Relaxed point defects in SrPd4Bi12 (Im-3)

Each is one defect in a periodic cell, named by the atoms that it adds and removes. Nearby atoms may have rearranged, and its site needn't be the most stable one. Unless it was free, the lattice is the bulk crystal's, which may come from another functional.

One Pd vacancy (Bi36Pd11Sr3), relaxed in r2SCAN+rVV10:
50
Lattice="0 -9.9 0 0 0 9.9 -14.85 24.75 -14.85" pbc="T T T"
Pd -12.375 12.375 -12.375
Bi -14.692 16.528 -11.618
Bi -13.161 19.698 -11.559
Bi -14.84 23.248 -11.515
Bi -11.578 16.524 -10.014
Bi -11.475 13.336 -9.899
Sr -9.904 9.953 -9.788
Bi -14.839 16.424 -8.38
Bi -13.279 19.8 -8.357
Pd -12.375 12.375 -7.425
Pd -12.375 17.325 -7.425
Bi -8.315 4.949 -6.571
Bi -9.911 8.326 -6.47
Bi -9.9 11.482 -6.496
Bi -11.471 14.85 -6.493
Sr -14.846 24.696 -5.062
Bi -6.493 1.568 -4.964
Bi -6.576 8.311 -4.956
Bi -13.275 21.314 -4.951
Sr -4.95 4.95 -4.95
Bi -13.172 18.126 -4.836
Bi -8.41 4.912 -3.419
Bi -9.91 11.402 -3.335
Bi -11.589 14.952 -3.291
Bi -10.058 8.222 -3.232
Pd -2.488 -2.457 -2.459
Pd -7.422 2.479 -2.505
Pd -7.472 7.381 -2.504
Pd -2.456 2.457 -2.433
Bi -4.945 3.376 -1.579
Bi -4.976 6.513 -1.605
Bi -6.59 9.871 -1.611
Bi -3.41 0.002 -1.546
Bi -1.485 -6.523 0.009
Bi -1.59 -3.378 0.019
Bi -8.415 6.523 -0.009
Bi -8.31 13.278 -0.019
Bi -6.49 9.898 1.546
Bi -3.31 0.029 1.611
Bi -4.924 3.387 1.605
Bi -4.955 6.524 1.579
Pd -7.444 7.443 2.433
Pd -2.478 -2.479 2.505
Pd -7.412 2.457 2.459
Pd -2.428 2.519 2.504
Bi -1.49 -4.912 3.419
Bi -3.407 -1.568 4.964
Bi -3.324 1.589 4.956
Bi 0 -1.582 6.496
Bi -1.585 -4.949 6.571

One Sr vacancy (Bi36Pd12Sr2), relaxed in r2SCAN+rVV10:
50
Lattice="0 -9.9 0 0 0 9.9 -14.85 24.75 -14.85" pbc="T T T"
Pd -12.374 12.362 -12.364
Pd -12.374 17.338 -12.364
Bi -13.264 19.8 -11.471
Bi -11.461 13.269 -9.9
Bi -11.461 16.431 -9.9
Bi -13.264 19.8 -8.329
Pd -7.425 7.425 -7.425
Pd -12.374 12.362 -7.436
Pd -7.425 12.375 -7.425
Pd -12.374 17.338 -7.436
Bi -8.407 4.95 -6.536
Bi -9.903 8.331 -6.544
Bi -9.903 11.469 -6.544
Bi -11.564 14.85 -6.511
Bi -6.53 1.576 -4.95
Sr -5.039 4.95 -4.95
Bi -6.53 8.324 -4.95
Bi -13.292 18.233 -4.95
Bi -13.292 21.366 -4.95
Bi -8.407 4.95 -3.364
Bi -9.903 8.331 -3.356
Bi -9.903 11.469 -3.356
Bi -11.564 14.85 -3.389
Pd -7.425 7.425 -2.475
Pd -7.425 12.375 -2.475
Bi -3.286 0 -1.561
Bi -4.947 3.381 -1.594
Bi -4.947 6.519 -1.594
Bi -6.443 9.9 -1.586
Bi -1.558 -6.517 0
Bi -1.558 -3.383 0
Bi -8.32 6.526 0
Sr -9.811 9.9 0
Bi -8.32 13.274 0
Bi -3.286 0 1.561
Bi -4.947 3.381 1.594
Bi -4.947 6.519 1.594
Bi -6.443 9.9 1.586
Pd -2.476 -2.488 2.486
Pd -2.476 2.488 2.486
Bi 0 -8.347 3.367
Bi -1.586 -4.95 3.379
Bi 0 -1.553 3.367
Bi -3.389 -1.581 4.95
Bi -3.389 1.581 4.95
Bi 0 -8.347 6.533
Bi -1.586 -4.95 6.521
Bi 0 -1.553 6.533
Pd -2.476 -2.488 7.414
Pd -2.476 2.488 7.414
